Relaxed point defects in AgCd3InSe4Te (Cm)

Each is one defect in a periodic cell, named by the atoms that it adds and removes. Nearby atoms may have rearranged, and its site needn't be the most stable one. Unless it was free, the lattice is the bulk crystal's, which may come from another functional.

One Ag vacancy (Ag5Cd18In6Se24Te6), relaxed in r2SCAN+rVV10:
59
Lattice="1.9977 6.544 9.3283 -1.9977 6.544 -9.3283 -18.4215 0 -18.7051" pbc="T T T"
Cd -17.529 6.544 -22.396
Se -17.226 4.351 -21
Se -17.226 8.737 -21
Se -13.863 6.544 -19.14
Ag -11.281 6.544 -18.633
Se -17.8 1.963 -17.486
Se -17.8 11.125 -17.486
Se -17.773 6.544 -17.426
Cd -15.261 2.185 -16.906
Cd -15.186 6.544 -16.883
Cd -15.261 10.903 -16.906
Se -14.454 4.353 -15.48
Se -14.454 8.735 -15.48
In -11.85 4.361 -15.173
In -11.85 8.727 -15.173
Te -11.165 2.183 -13.516
Te -11.214 6.544 -13.501
Te -11.165 10.905 -13.516
Cd -15.511 4.442 -13.006
Cd -8.332 6.544 -13.028
Cd -15.511 8.646 -13.006
Se -7.951 4.368 -11.633
Se -7.951 8.72 -11.633
Se -15.334 6.544 -11.508
Cd -12.718 2.197 -10.988
Cd -12.806 6.544 -10.968
Cd -12.718 10.891 -10.988
Se -11.857 4.372 -9.798
Se -4.4 6.544 -9.761
Se -11.857 8.716 -9.798
Ag -9.272 4.37 -9.313
Ag -9.272 8.718 -9.313
Se -8.54 2.183 -8.035
Se -8.506 6.544 -8.04
Se -8.54 10.905 -8.035
Cd -5.881 6.544 -7.638
Cd -5.933 2.195 -7.55
Cd -5.933 10.893 -7.55
Se -12.421 6.544 -6.175
Se -5.208 4.374 -6.144
Se -5.208 8.714 -6.144
In -2.582 4.368 -5.894
In -9.826 6.544 -5.853
In -2.582 8.72 -5.894
Te -1.966 2.198 -4.201
Te -1.975 6.544 -4.183
Te -1.966 10.89 -4.201
Cd -6.28 4.358 -3.705
Cd -6.28 8.73 -3.705
Se -5.978 6.544 -2.304
Cd -3.429 2.087 -1.595
Cd -3.445 6.544 -1.639
Cd -3.429 11.001 -1.595
Se -2.614 4.344 -0.467
Se -2.614 8.744 -0.467
Ag -0.012 4.246 0.123
Ag -0.012 8.842 0.123
Se -3.231 6.544 3.189
In -0.618 6.544 3.499
